Relaxed crystal structures

VAsO4 (Pbcn), relaxed in r2SCAN+rVV10:
{"group": "Pbcn", "cell": {"a": 4.943, "b": 11.751, "c": 5.133}, "sites": [["As", "4c", 0, 0.0756, 0.25], ["V", "4c", 0, 0.3833, 0.25], ["O", "8d", 0.1282, 0.3035, 0.0273], ["O", "8d", 0.2197, 0.032, 0.9128]]}

TaSbO4 (Pbcn), relaxed in r2SCAN+rVV10:
{"group": "Pbcn", "cell": {"a": 4.716, "b": 13.808, "c": 5.159}, "sites": [["Sb", "4c", 0, 0.1515, 0.25], ["Ta", "4c", 0, 0.4282, 0.25], ["O", "8d", 0.2465, 0.3424, 0.1019], ["O", "8d", 0.2701, 0.05, 0.079]]}

LuTaO4 (Pbcn), relaxed in r2SCAN+rVV10:
{"group": "Pbcn", "cell": {"a": 4.916, "b": 12.299, "c": 5.073}, "sites": [["Lu", "4c", 0, 0.1635, 0.25], ["Ta", "4c", 0, 0.4221, 0.25], ["O", "8d", 0.2202, 0.3139, 0.0928], ["O", "8d", 0.2764, 0.0475, 0.0647]]}

TaSbO4 (Pbcn), relaxed in r2SCAN+rVV10:
{"group": "Pbcn", "cell": {"a": 5.191, "b": 12.422, "c": 5.138}, "sites": [["Sb", "4c", 0, 0.1766, 0.25], ["Ta", "4c", 0, 0.4316, 0.25], ["O", "8d", 0.1984, 0.3094, 0.0943], ["O", "8d", 0.2824, 0.037, 0.0502]]}
